Relaxed structures from a DFT study of the intrinsic stacking fault on (111) in a random zinc-blende Zn0.667Mg0.333Se alloy

They can include metastable forms and reference structures, such as a clean host or a free molecule. Learned potentials proposed many of the starting structures, and made any amorphous part.

The alloy (Mg24Se72Zn48), relaxed in r2SCAN:
144
Lattice="12.2214 -7.056 0 0 14.112 0 0 -2.352 19.9644" pbc="T T T"
Zn 10.206 -5.868 0.361
Mg 12.198 -2.357 0.428
Zn 4.13 -2.301 0.433
Zn 8.139 -2.306 0.431
Zn 2.06 1.202 0.379
Zn 6.092 1.176 0.45
Zn 4.056 4.65 0.422
Zn 8.137 4.666 0.44
Mg 2.035 8.218 0.415
Mg 6.122 8.234 0.379
Mg 0.01 11.781 0.435
Zn 10.146 1.166 0.454
Se 10.271 -5.846 2.827
Se 4.171 -2.378 2.903
Se 8.17 -2.234 2.893
Se 2.022 1.222 2.85
Se 6.074 1.191 2.911
Se 10.196 1.161 2.926
Se 8.121 4.632 2.898
Se 3.955 4.663 2.886
Se 6.06 8.281 2.93
Se 12.203 -2.33 3
Se 2.037 8.194 2.98
Se 0.041 11.651 2.971
Mg 8.189 -4.649 3.715
Zn 6.135 -1.13 3.726
Zn 4.029 2.346 3.704
Zn 8.141 2.298 3.701
Zn 0.029 2.376 3.736
Mg 6.038 5.869 3.738
Mg 10.203 5.865 3.732
Mg 2.084 -1.177 3.768
Zn 10.191 -1.147 3.782
Zn 2.009 5.869 3.798
Zn 0.008 9.332 3.775
Zn 4.038 9.41 3.759
Se 6.113 -1.085 6.194
Se 0.025 2.332 6.216
Se 3.975 2.312 6.174
Se 8.143 2.296 6.169
Se 0.048 9.326 6.233
Se 3.999 9.383 6.225
Se 8.246 -4.632 6.26
Se 2.037 -1.202 6.327
Se 10.204 -1.178 6.253
Se 2.03 5.859 6.259
Se 10.237 5.909 6.278
Se 6.034 5.95 6.287
Mg 6.1 -3.503 7.036
Zn 4.06 0.006 7.03
Zn 8.171 -0.003 7.036
Zn 2.016 3.526 7.041
Mg 6.06 3.517 7.044
Zn 10.273 -3.512 7.063
Zn 0.023 0.012 7.084
Mg 10.205 3.496 7.1
Zn 0.016 7.017 7.076
Zn 4.005 7.073 7.107
Mg 8.157 7.097 7.147
Zn 2.006 10.55 7.07
Se 12.17 -7.101 9.541
Se 10.315 -3.582 9.529
Se 4.088 0.005 9.483
Se 8.223 0.022 9.512
Se 2.062 3.609 9.51
Se 0.008 7.036 9.549
Se 1.933 10.531 9.534
Se 6.112 -3.592 9.576
Se 6.103 3.635 9.596
Se 4.042 7.091 9.587
Se 10.153 3.526 9.667
Se 8.153 7.072 9.703
Zn 10.222 -5.887 10.41
Mg 4.028 -2.381 10.399
Mg 8.215 -2.399 10.395
Mg 2.023 1.2 10.391
Mg 6.131 1.218 10.409
Zn 10.232 1.163 10.378
Zn 0.046 4.711 10.384
Zn 12.195 4.699 10.394
Zn 4.06 4.751 10.389
Zn 1.992 8.229 10.399
Zn 6.087 8.221 10.415
Zn 8.13 4.724 10.453
Se 10.246 1.112 12.839
Se 10.286 -5.857 12.875
Se 4.031 4.634 12.86
Se 0.031 4.688 12.867
Se 8.065 4.658 12.897
Se 1.962 8.304 12.874
Se 6.08 8.302 12.866
Se 0.077 11.846 12.862
Se 8.166 -2.474 12.958
Se 4.077 -2.329 12.965
Se 2.046 1.185 12.963
Se 6.021 1.185 12.968
Zn 10.255 -3.553 13.73
Mg 8.14 -0.039 13.717
Zn 2.025 3.513 13.75
Zn 6.049 3.525 13.739
Mg 10.223 3.532 13.69
Zn 0.021 7.016 13.684
Mg 4.037 7.047 13.714
Mg 8.157 7.084 13.719
Zn 2.036 10.638 13.732
Zn 6.078 -3.53 13.759
Zn 0.039 0.031 13.755
Zn 4.026 -0.009 13.793
Se 12.208 -7.024 16.226
Se 6.009 -3.573 16.223
Se 10.261 -3.593 16.195
Se 3.99 -0.04 16.245
Se 8.129 -0.009 16.249
Se 2.057 3.514 16.224
Se 6.136 3.613 16.206
Se 0.027 6.969 16.151
Se 1.997 10.659 16.2
Se 10.205 3.619 16.259
Se 4.164 6.997 16.272
Se 8.155 7.079 16.297
Zn 2.011 1.176 17.04
Zn 0.019 4.666 17.024
Zn 4.084 4.668 17.048
Mg 2.077 8.234 17.029
Zn 10.189 -5.894 17.069
Zn 4.024 -2.361 17.072
Mg 8.145 -2.412 17.055
Mg 6.064 1.205 17.075
Mg 10.208 1.18 17.058
Zn 8.168 4.74 17.08
Zn 6.126 8.236 17.085
Zn 0.004 11.833 17.053
Se 10.1 -5.895 19.531
Se 6.13 -5.792 19.54
Se 0.027 -2.267 19.512
Se 12.136 -2.313 19.489
Se 2.07 1.155 19.503
Se 4.075 4.595 19.503
Se 8.222 4.639 19.548
Se 4.079 -2.334 19.553
Se 8.123 -2.333 19.624
Se 10.138 1.133 19.614
Se 6.099 1.162 19.64
Se 2.132 8.286 19.578

The alloy (Mg24Se72Zn48), relaxed in r2SCAN:
144
Lattice="12.2214 -7.056 0 0 14.112 0 2.0369 1.176 19.9634" pbc="T T T"
Mg 12.202 -2.361 0.428
Zn 4.128 -2.296 0.431
Zn 8.141 -2.301 0.431
Zn 2.059 1.203 0.385
Zn 4.06 4.647 0.416
Zn 8.135 4.666 0.437
Mg 12.228 4.727 0.431
Mg 2.035 8.215 0.411
Mg 6.116 8.239 0.379
Zn 10.202 8.249 0.372
Zn 6.095 1.18 0.452
Zn 10.15 1.166 0.456
Se 10.266 8.267 2.838
Se 8.171 -2.233 2.893
Se 2.022 1.219 2.856
Se 6.076 1.189 2.913
Se 10.198 1.16 2.926
Se 8.123 4.633 2.894
Se 3.953 4.658 2.879
Se 6.058 8.281 2.931
Se 4.167 11.736 2.902
Se 12.205 -2.337 2.999
Se 12.262 4.594 2.969
Se 2.037 8.194 2.978
Zn 12.25 -4.684 3.745
Zn 6.133 -1.135 3.726
Zn 4.031 2.344 3.704
Zn 8.142 2.302 3.695
Mg 6.035 5.864 3.727
Mg 10.205 5.863 3.738
Mg 8.184 9.467 3.722
Zn 10.195 -1.15 3.778
Zn 12.229 2.277 3.775
Zn 2.008 5.869 3.791
Zn 4.038 9.412 3.757
Mg 2.081 12.933 3.776
Se 12.249 -4.727 6.226
Se 10.21 -1.18 6.247
Se 6.114 -1.097 6.194
Se 3.98 2.311 6.173
Se 8.141 2.306 6.161
Se 12.267 2.275 6.234
Se 4.004 9.385 6.224
Se 2.027 5.862 6.252
Se 6.03 5.94 6.274
Se 10.245 5.904 6.287
Se 8.242 9.487 6.269
Se 2.037 12.909 6.337
Zn 4.068 0.003 7.028
Zn 8.175 0.002 7.005
Zn 2.023 3.53 7.034
Zn 10.275 -3.513 7.071
Zn 12.236 -0.033 7.075
Mg 6.06 3.515 7.058
Mg 10.2 3.491 7.116
Zn 4.006 7.071 7.089
Mg 8.151 7.092 7.12
Zn 12.246 7.066 7.107
Zn 2.01 10.545 7.072
Mg 6.096 10.604 7.072
Se 10.317 -3.587 9.539
Se 4.103 0 9.481
Se 8.224 0.033 9.469
Se 2.075 3.617 9.5
Se 1.938 10.513 9.535
Se 12.223 -0.011 9.551
Se 6.097 3.63 9.615
Se 12.165 7.001 9.571
Se 4.043 7.082 9.564
Se 6.106 10.495 9.623
Se 10.132 3.508 9.688
Se 8.134 7.055 9.669
Mg 8.215 -2.366 10.361
Zn 12.283 -2.337 10.367
Zn 10.211 1.138 10.403
Mg 2.04 1.209 10.368
Mg 6.151 1.207 10.41
Zn 12.191 4.663 10.385
Zn 4.062 4.768 10.404
Zn 2.008 8.204 10.398
Zn 6.082 8.171 10.436
Zn 10.18 8.206 10.4
Mg 4.016 11.734 10.416
Zn 8.117 4.736 10.473
Se 12.319 -2.336 12.84
Se 12.293 4.667 12.847
Se 8.146 -2.276 12.907
Se 10.2 1.044 12.873
Se 2.12 1.264 12.928
Se 4.069 4.72 12.885
Se 8.055 4.724 12.926
Se 2.054 8.222 12.876
Se 6.064 8.158 12.895
Se 10.113 8.2 12.857
Se 6.126 1.19 12.974
Se 4.003 11.84 12.978
Mg 10.177 3.483 13.65
Mg 10.212 -3.505 13.738
Zn 12.274 -0.031 13.697
Zn 6.054 3.533 13.743
Zn 2.077 3.579 13.746
Zn 4.048 7.027 13.74
Zn 8.103 7.055 13.723
Mg 12.25 7.076 13.718
Zn 2.043 10.545 13.719
Mg 6.098 10.577 13.739
Zn 8.136 0.01 13.773
Zn 4.087 0.07 13.788
Se 12.284 -0.065 16.171
Se 8.055 -0.034 16.232
Se 4.041 0.088 16.243
Se 6.022 3.501 16.207
Se 10.157 3.513 16.195
Se 2.024 3.575 16.22
Se 4.088 7.039 16.216
Se 8.183 7.139 16.194
Se 2.051 10.492 16.178
Se 10.196 -3.508 16.31
Se 12.239 7.149 16.28
Se 6.207 10.523 16.293
Zn 4.051 4.706 17.037
Zn 2.044 8.181 17.019
Zn 6.125 8.186 17.04
Mg 4.112 11.761 17.032
Zn 12.226 -2.357 17.07
Zn 8.168 -2.342 17.088
Mg 10.187 1.128 17.057
Zn 6.072 1.191 17.075
Zn 2.038 1.267 17.059
Mg 8.102 4.727 17.054
Mg 12.222 4.701 17.053
Zn 10.203 8.267 17.094
Se 12.138 -2.363 19.531
Se 8.168 -2.258 19.544
Se 14.172 1.209 19.486
Se 2.059 1.269 19.519
Se 4.111 4.68 19.498
Se 6.113 8.119 19.497
Se 6.12 1.203 19.555
Se 10.163 1.201 19.623
Se 8.14 4.689 19.624
Se 12.17 4.659 19.609
Se 10.256 8.171 19.558
Se 4.168 11.814 19.582

The alloy (Mg24Se72Zn48), relaxed in r2SCAN:
144
Lattice="12.2214 -7.056 0 0 14.112 0 -2.0369 1.176 19.962" pbc="T T T"
Zn 10.205 -5.869 0.365
Zn 4.13 -2.293 0.433
Zn 8.142 -2.304 0.429
Zn 2.06 1.203 0.384
Mg -0.018 4.696 0.424
Zn 4.059 4.651 0.424
Zn 8.138 4.662 0.437
Mg 2.042 8.22 0.416
Mg 6.118 8.233 0.385
Mg 0.005 11.78 0.431
Zn 6.091 1.177 0.453
Zn 10.15 1.169 0.452
Se 10.27 -5.847 2.831
Se 4.17 -2.375 2.904
Se 8.171 -2.236 2.892
Se 2.026 1.22 2.855
Se 6.073 1.189 2.914
Se 10.197 1.163 2.924
Se 8.124 4.63 2.895
Se 3.957 4.663 2.887
Se 6.057 8.276 2.938
Se -0.015 4.721 2.995
Se 2.042 8.193 2.981
Se 0.04 11.65 2.969
Mg 8.187 -4.65 3.716
Zn 6.136 -1.134 3.727
Zn 4.032 2.349 3.709
Zn 8.139 2.3 3.699
Zn 0.031 2.373 3.738
Mg 6.042 5.861 3.745
Mg 10.204 5.865 3.733
Mg 2.081 -1.18 3.773
Zn 10.195 -1.148 3.77
Zn 2.007 5.868 3.795
Zn 0.012 9.331 3.772
Zn 4.039 9.415 3.764
Se 10.204 -1.179 6.238
Se 6.112 -1.09 6.195
Se 0.026 2.329 6.217
Se 3.978 2.322 6.179
Se 8.131 2.305 6.166
Se 0.051 9.325 6.229
Se 3.999 9.393 6.232
Se 8.243 -4.633 6.262
Se 2.023 5.86 6.256
Se 6.038 5.939 6.294
Se 10.237 5.91 6.28
Se 2.035 12.907 6.335
Zn 4.061 0.012 7.019
Zn 8.175 0.001 7.014
Zn 2.013 3.528 7.043
Mg 6.104 -3.504 7.057
Zn 10.273 -3.512 7.053
Zn 0.022 0.009 7.095
Mg 6.058 3.515 7.091
Mg 10.204 3.49 7.084
Zn 0.007 7.018 7.075
Zn 4.004 7.074 7.081
Zn 2 10.548 7.089
Mg 8.157 7.096 7.152
Se 10.315 -3.579 9.516
Se 4.092 0.017 9.469
Se 8.236 0.029 9.482
Se 2.055 3.613 9.513
Se -0.012 7.038 9.55
Se 10.152 3.506 9.646
Se 4.04 7.091 9.552
Se 1.917 10.52 9.56
Se 6.126 10.508 9.605
Se -0.057 14.058 9.554
Se 6.1 3.632 9.657
Se 8.155 7.069 9.709
Zn 10.221 -5.874 10.409
Mg 8.234 -2.371 10.381
Mg 2.022 1.2 10.381
Mg 6.152 1.183 10.415
Zn 10.217 1.163 10.407
Zn 0.035 4.717 10.386
Zn 4.036 4.78 10.397
Zn 1.994 8.192 10.386
Zn 6.072 8.19 10.422
Zn -0.061 11.744 10.415
Mg 4.026 11.741 10.368
Zn 8.167 4.72 10.457
Se 10.272 -5.791 12.873
Se 4.049 -2.273 12.913
Se 8.244 -2.339 12.939
Se 10.206 1.149 12.885
Se 0.008 4.712 12.869
Se 3.971 4.731 12.868
Se 8.212 4.655 12.903
Se 1.993 8.16 12.855
Se 6.013 8.189 12.872
Se -0.066 11.833 12.887
Se 6.129 1.044 12.972
Se 2.054 1.197 12.951
Mg 6.111 -3.512 13.75
Zn 0.011 0.06 13.735
Zn 1.989 3.534 13.73
Mg 6.075 3.497 13.679
Zn 10.216 3.483 13.699
Zn -0.011 7.023 13.724
Zn 4.009 7.044 13.72
Mg 8.178 7.086 13.696
Mg 2.005 10.571 13.725
Zn 10.247 -3.493 13.754
Zn 4.043 0.008 13.791
Zn 8.214 -0.031 13.764
Se 10.185 -3.491 16.225
Se 8.222 -0.058 16.222
Se 3.971 -0.04 16.245
Se -0.035 0.078 16.201
Se 10.215 3.438 16.164
Se 1.955 3.497 16.195
Se 6.075 3.526 16.219
Se 0.022 7.034 16.204
Se 4.101 7.133 16.189
Se 6.117 -3.509 16.32
Se 8.169 7.157 16.263
Se 2.126 10.519 16.281
Zn 10.214 1.134 17.028
Zn -0.011 4.703 17.034
Mg 8.16 4.708 17.036
Zn 2.049 8.185 17.037
Mg 0.043 11.765 17.033
Zn 10.194 -5.8 17.053
Zn 8.159 -2.367 17.07
Zn 4.085 -2.35 17.093
Mg 6.104 1.133 17.059
Zn 1.986 1.186 17.065
Mg 4.018 4.732 17.07
Zn 6.127 8.261 17.087
Se 10.212 -5.793 19.513
Se 8.066 -2.368 19.532
Se 4.091 -2.263 19.548
Se 2.041 1.202 19.548
Se 10.107 1.215 19.493
Se 0.041 4.681 19.496
Se 2.04 8.12 19.495
Se 6.087 1.199 19.626
Se 4.062 4.689 19.635
Se 8.099 4.66 19.597
Se 6.182 8.165 19.552
Se 0.096 11.817 19.581

The alloy (Mg24Se72Zn48), relaxed in r2SCAN:
144
Lattice="12.2214 -7.056 0 0 14.112 0 2.0369 1.176 19.9641" pbc="T T T"
Mg 12.19 -2.378 0.413
Zn 4.136 -2.299 0.442
Zn 8.142 -2.3 0.424
Zn 2.049 1.2 0.389
Zn 4.051 4.642 0.437
Zn 8.139 4.667 0.439
Mg 12.225 4.717 0.397
Mg 2.027 8.208 0.399
Mg 6.131 8.245 0.352
Zn 10.217 8.25 0.38
Zn 6.088 1.179 0.458
Zn 10.14 1.166 0.472
Se 10.274 8.269 2.84
Se 8.171 -2.233 2.885
Se 2.02 1.219 2.858
Se 6.075 1.189 2.92
Se 10.196 1.165 2.935
Se 8.127 4.633 2.895
Se 12.262 4.59 2.942
Se 3.953 4.656 2.894
Se 6.062 8.282 2.91
Se 4.174 11.731 2.908
Se 12.204 -2.338 2.989
Se 2.037 8.191 2.972
Zn 6.138 -1.135 3.73
Zn 4.029 2.341 3.712
Zn 8.14 2.304 3.704
Mg 6.04 5.87 3.723
Mg 10.213 5.861 3.727
Mg 8.184 9.465 3.711
Zn 12.254 -4.68 3.751
Zn 10.195 -1.15 3.769
Zn 12.235 2.281 3.771
Zn 2.003 5.868 3.792
Zn 4.041 9.403 3.752
Mg 2.078 12.925 3.761
Se 12.247 -4.728 6.23
Se 10.204 -1.178 6.236
Se 6.114 -1.094 6.198
Se 3.974 2.312 6.181
Se 8.14 2.307 6.169
Se 12.272 2.273 6.231
Se 4.006 9.38 6.222
Se 2.027 5.856 6.254
Se 6.038 5.945 6.271
Se 10.246 5.904 6.274
Se 8.241 9.485 6.257
Se 2.034 12.9 6.322
Zn 4.057 -0.001 7.019
Zn 8.175 0.003 7.013
Zn 2.016 3.528 7.049
Zn 10.27 -3.508 7.058
Zn 12.232 -0.039 7.064
Mg 6.057 3.521 7.056
Mg 10.208 3.494 7.108
Zn 4.01 7.066 7.088
Mg 8.161 7.095 7.124
Zn 12.249 7.058 7.098
Zn 2.013 10.542 7.075
Mg 6.099 10.603 7.062
Se 10.306 -3.567 9.522
Se 4.078 -0.003 9.471
Se 8.231 0.043 9.481
Se 12.215 -0.023 9.537
Se 2.063 3.614 9.521
Se 1.949 10.511 9.543
Se 6.102 3.64 9.613
Se 12.172 6.992 9.559
Se 4.056 7.078 9.563
Se 6.118 10.504 9.612
Se 10.153 3.522 9.678
Se 8.165 7.07 9.676
Mg 8.212 -2.357 10.377
Zn 12.261 -2.341 10.381
Mg 2.021 1.202 10.384
Mg 6.129 1.205 10.371
Zn 10.228 1.164 10.39
Zn 12.204 4.666 10.405
Zn 4.059 4.762 10.406
Zn 2.001 8.187 10.363
Zn 6.099 8.181 10.414
Zn 10.219 8.237 10.382
Mg 4.034 11.735 10.413
Zn 8.137 4.737 10.45
Se 1.988 8.147 12.827
Se 10.271 8.314 12.838
Se 12.231 -2.361 12.861
Se 8.147 -2.259 12.933
Se 10.24 1.129 12.858
Se 6.015 1.161 12.919
Se 4.028 4.688 12.883
Se 8.08 4.735 12.895
Se 12.319 4.658 12.874
Se 6.105 8.172 12.866
Se 2.033 1.199 12.953
Se 4.082 11.824 12.978
Zn 12.252 -4.667 13.736
Zn 10.227 -1.191 13.706
Mg 8.129 2.321 13.73
Zn 12.253 2.305 13.656
Zn 2.01 5.848 13.72
Zn 6.04 5.864 13.692
Mg 10.218 5.909 13.682
Mg 4.034 9.374 13.745
Zn 6.118 -1.129 13.763
Zn 4.044 2.367 13.758
Mg 8.162 9.428 13.766
Zn 2.049 12.979 13.752
Se 12.285 2.311 16.123
Se 12.218 -4.693 16.211
Se 10.212 -1.27 16.171
Se 6.212 -1.117 16.217
Se 4.085 2.37 16.227
Se 2.008 5.847 16.208
Se 6.004 5.907 16.16
Se 10.152 5.974 16.233
Se 2.052 13.045 16.21
Se 8.101 2.332 16.275
Se 4.06 9.331 16.299
Se 8.133 9.405 16.344
Zn 12.215 -2.382 17.041
Zn 2.042 1.256 17.032
Zn 4.043 4.705 17.028
Mg 12.217 4.711 17.031
Zn 2.013 8.176 17.041
Mg 4.123 11.785 17.037
Zn 8.181 -2.335 17.059
Mg 10.208 1.13 17.06
Zn 6.093 1.188 17.095
Mg 8.085 4.745 17.086
Zn 6.092 8.184 17.07
Zn 10.212 8.27 17.098
Se 12.123 -2.376 19.508
Se 8.171 -2.247 19.522
Se 14.15 1.202 19.505
Se 2.058 1.265 19.501
Se 4.111 4.675 19.495
Se 6.116 8.111 19.523
Se 6.11 1.199 19.573
Se 10.159 1.205 19.627
Se 12.159 4.647 19.592
Se 10.282 8.171 19.561
Se 4.184 11.811 19.586
Se 8.134 4.693 19.65

The alloy (Mg24Se72Zn48), relaxed in r2SCAN:
144
Lattice="12.2214 -7.056 0 0 14.112 0 -2.0369 1.176 19.9642" pbc="T T T"
Mg 6.121 8.236 0.343
Zn 10.212 -5.864 0.382
Zn 4.138 -2.296 0.437
Zn 8.137 -2.296 0.428
Zn 2.069 1.202 0.396
Zn 4.057 4.644 0.419
Mg -0.018 4.682 0.417
Mg 2.041 8.207 0.424
Mg 0.013 11.764 0.394
Zn 6.085 1.183 0.457
Zn 10.144 1.167 0.453
Zn 8.129 4.663 0.453
Se 10.272 -5.846 2.843
Se 4.173 -2.377 2.903
Se 8.168 -2.232 2.888
Se 2.027 1.222 2.863
Se 6.073 1.193 2.918
Se 10.196 1.162 2.924
Se 8.12 4.631 2.904
Se 3.956 4.66 2.881
Se 6.057 8.28 2.904
Se 0.042 11.643 2.941
Se -0.016 4.716 2.993
Se 2.039 8.191 2.987
Mg 8.18 -4.649 3.706
Zn 6.136 -1.131 3.727
Zn 4.032 2.349 3.715
Zn 8.142 2.3 3.703
Mg 6.036 5.872 3.729
Mg 10.213 5.857 3.725
Mg 2.077 -1.186 3.761
Zn 10.195 -1.149 3.768
Zn 0.032 2.374 3.75
Zn 2.007 5.864 3.793
Zn 0.008 9.335 3.771
Zn 4.045 9.409 3.755
Se 10.205 -1.179 6.236
Se 6.115 -1.091 6.195
Se 0.029 2.326 6.231
Se 3.977 2.318 6.183
Se 8.143 2.307 6.169
Se 0.047 9.328 6.23
Se 4.008 9.383 6.223
Se 8.243 -4.63 6.252
Se 2.029 5.855 6.255
Se 6.037 5.945 6.277
Se 10.245 5.901 6.273
Se 2.037 12.903 6.321
Zn 4.06 0.005 7.016
Zn 8.176 0.004 7.014
Mg 6.104 -3.507 7.056
Zn 10.271 -3.51 7.053
Zn 0.026 -0.002 7.097
Zn 2.016 3.528 7.055
Mg 6.062 3.52 7.064
Mg 10.208 3.494 7.113
Zn 0.013 7.016 7.064
Zn 4.008 7.069 7.089
Mg 8.162 7.094 7.126
Zn 2.01 10.543 7.068
Se 10.301 -3.572 9.518
Se 4.081 0.004 9.467
Se 8.228 0.047 9.482
Se 2.059 3.617 9.527
Se -0.002 7.032 9.536
Se 1.939 10.514 9.535
Se 6.102 3.635 9.623
Se 4.048 7.081 9.564
Se 6.125 10.507 9.604
Se -0.055 14.039 9.557
Se 10.15 3.522 9.684
Se 8.158 7.071 9.679
Zn 10.217 -5.88 10.381
Mg 8.216 -2.351 10.377
Mg 2.014 1.198 10.371
Mg 6.128 1.201 10.393
Zn 10.233 1.159 10.385
Zn 0.029 4.714 10.383
Zn 4.059 4.764 10.408
Zn 1.998 8.199 10.369
Zn 6.089 8.186 10.409
Zn -0.021 11.718 10.42
Mg 4.031 11.732 10.382
Zn 8.136 4.74 10.457
Se 10.273 -5.807 12.835
Se 10.252 1.119 12.85
Se 1.99 8.172 12.835
Se 4.075 -2.299 12.937
Se 8.155 -2.25 12.935
Se 6.017 1.147 12.948
Se 2.019 1.184 12.936
Se -0.011 4.693 12.864
Se 4.029 4.695 12.885
Se 8.085 4.741 12.904
Se 6.086 8.185 12.861
Se 0.1 11.705 12.893
Mg 8.158 -4.684 13.73
Zn 10.22 -1.178 13.748
Zn 2.07 -1.144 13.745
Mg 8.153 2.316 13.709
Zn 0.031 2.385 13.736
Zn 4.018 2.36 13.735
Zn 1.992 5.862 13.675
Zn 6.047 5.882 13.693
Mg 10.227 5.908 13.705
Zn 0.019 9.353 13.69
Zn 6.095 -1.17 13.758
Mg 4.034 9.396 13.78
Se 1.934 5.911 16.142
Se 6.129 -1.275 16.211
Se 10.17 -1.208 16.23
Se 2.132 -1.118 16.203
Se 4.013 2.344 16.193
Se 8.219 2.313 16.246
Se 0.007 2.371 16.212
Se 6.072 5.97 16.16
Se -0.005 9.335 16.172
Se 8.149 -4.706 16.296
Se 10.215 5.991 16.263
Se 4.056 9.405 16.352
Zn 10.208 1.126 17.049
Zn -0.015 4.701 17.024
Mg 8.134 4.738 17.046
Zn 2.001 8.194 17.036
Mg 0.06 11.76 17.032
Zn 10.208 -5.801 17.08
Zn 8.147 -2.378 17.067
Zn 4.092 -2.335 17.069
Mg 6.103 1.139 17.059
Zn 2.021 1.196 17.062
Mg 4.013 4.745 17.053
Zn 6.123 8.246 17.1
Se 10.219 -5.789 19.537
Se 8.053 -2.369 19.532
Se 4.096 -2.252 19.529
Se 2.045 1.199 19.55
Se 10.102 1.207 19.512
Se 0.045 4.671 19.491
Se 2.031 8.113 19.494
Se 6.078 1.208 19.627
Se 4.064 4.691 19.624
Se 8.079 4.659 19.604
Se 6.202 8.159 19.564
Se 0.12 11.796 19.581

The alloy (Mg24Se72Zn48), relaxed in r2SCAN:
144
Lattice="12.2214 -7.056 0 0 14.112 0 0 -2.352 19.9659" pbc="T T T"
Zn 10.215 -5.871 0.38
Mg 12.205 -2.363 0.418
Zn 4.133 -2.305 0.431
Zn 8.138 -2.297 0.423
Zn 2.056 1.198 0.392
Zn 4.053 4.653 0.412
Zn 8.135 4.668 0.43
Mg 2.036 8.207 0.409
Mg 6.118 8.232 0.373
Mg 0.008 11.763 0.412
Zn 6.091 1.18 0.466
Zn 10.147 1.166 0.459
Se 10.274 -5.849 2.842
Se 4.172 -2.382 2.901
Se 8.168 -2.231 2.886
Se 2.021 1.221 2.86
Se 6.074 1.19 2.924
Se 10.197 1.161 2.926
Se 8.125 4.63 2.889
Se 3.953 4.663 2.876
Se 6.059 8.276 2.925
Se 12.206 -2.336 2.993
Se 2.04 8.19 2.977
Se 0.043 11.642 2.952
Mg 8.185 -4.647 3.708
Zn 6.135 -1.136 3.731
Zn 8.143 2.302 3.7
Zn 0.031 2.377 3.749
Zn 4.029 2.35 3.705
Mg 6.04 5.862 3.729
Mg 10.21 5.856 3.726
Mg 2.081 -1.186 3.762
Zn 10.193 -1.15 3.771
Zn 2.007 5.866 3.795
Zn 0.012 9.331 3.772
Zn 4.041 9.407 3.758
Se 10.204 -1.177 6.239
Se 6.114 -1.093 6.199
Se 0.028 2.332 6.23
Se 3.976 2.319 6.175
Se 8.141 2.307 6.166
Se 0.047 9.326 6.23
Se 4.007 9.384 6.226
Se 8.243 -4.626 6.254
Se 2.038 -1.211 6.322
Se 2.027 5.856 6.257
Se 6.035 5.944 6.277
Se 10.245 5.904 6.271
Zn 4.059 0.008 7.013
Zn 8.175 0.005 7.017
Mg 6.104 -3.509 7.064
Zn 10.27 -3.508 7.061
Zn 0.028 0.004 7.087
Zn 2.019 3.528 7.055
Mg 6.06 3.519 7.061
Mg 10.206 3.494 7.107
Zn 0.011 7.017 7.071
Zn 4.006 7.069 7.09
Mg 8.161 7.096 7.119
Zn 2.009 10.541 7.071
Se 12.172 -7.122 9.545
Se 10.3 -3.57 9.526
Se 4.082 0.01 9.463
Se 8.231 0.044 9.486
Se 12.215 -0.025 9.545
Se 2.069 3.611 9.528
Se 1.939 10.506 9.537
Se 6.121 -3.614 9.614
Se 6.105 3.636 9.619
Se 4.044 7.08 9.566
Se 10.148 3.525 9.676
Se 8.163 7.073 9.67
Zn 10.223 -5.883 10.378
Mg 4.027 -2.373 10.37
Mg 8.209 -2.353 10.387
Mg 2.016 1.195 10.385
Mg 6.131 1.203 10.391
Zn 10.23 1.169 10.393
Zn 0.04 4.707 10.378
Zn 12.2 4.67 10.397
Zn 4.067 4.767 10.409
Zn 1.993 8.191 10.386
Zn 6.091 8.17 10.413
Zn 8.135 4.746 10.451
Se 10.279 -5.821 12.833
Se 4.058 -2.278 12.924
Se 8.139 -2.248 12.947
Se 10.245 1.142 12.861
Se 6.017 1.16 12.944
Se 0.01 4.681 12.857
Se 4.048 4.701 12.887
Se 8.086 4.753 12.896
Se 1.978 8.161 12.857
Se 6.089 8.151 12.864
Se 0.091 11.728 12.862
Se 2.017 1.178 12.954
Mg 8.157 -4.702 13.704
Zn 10.239 -1.18 13.694
Mg 8.137 2.346 13.723
Zn 0.024 2.377 13.748
Zn 4.018 2.373 13.726
Zn 2.013 5.836 13.701
Mg 10.223 5.895 13.72
Zn 0.02 9.401 13.678
Mg 4.047 9.409 13.722
Zn 2.045 -1.156 13.766
Zn 6.07 -1.152 13.762
Zn 6.062 5.859 13.753
Se 12.193 -4.729 16.229
Se 2.044 -1.164 16.235
Se 6.052 -1.198 16.216
Se 10.26 -1.211 16.151
Se 3.972 2.389 16.181
Se 2.028 5.813 16.177
Se 6.093 5.878 16.247
Se 0.032 9.514 16.154
Se 8.168 -4.811 16.256
Se 8.127 2.44 16.263
Se 10.19 5.888 16.289
Se 4.173 9.458 16.269
Zn 2.008 1.177 17.027
Mg 10.208 1.195 17.034
Zn 0.009 4.666 17.023
Zn 4.053 4.687 17.019
Mg 2.076 8.241 17.028
Zn 10.189 -5.907 17.093
Mg 8.16 -2.386 17.052
Zn 4.058 -2.337 17.095
Mg 6.049 1.206 17.076
Zn 8.152 4.748 17.094
Zn 6.133 8.218 17.083
Zn 0.015 11.814 17.054
Se 6.133 -5.797 19.541
Se 0.028 -2.277 19.518
Se 12.131 -2.316 19.491
Se 2.076 1.144 19.494
Se 4.075 4.597 19.482
Se 10.098 -5.9 19.55
Se 4.081 -2.329 19.574
Se 8.121 -2.319 19.624
Se 10.127 1.125 19.594
Se 6.097 1.16 19.642
Se 8.23 4.647 19.562
Se 2.141 8.272 19.577
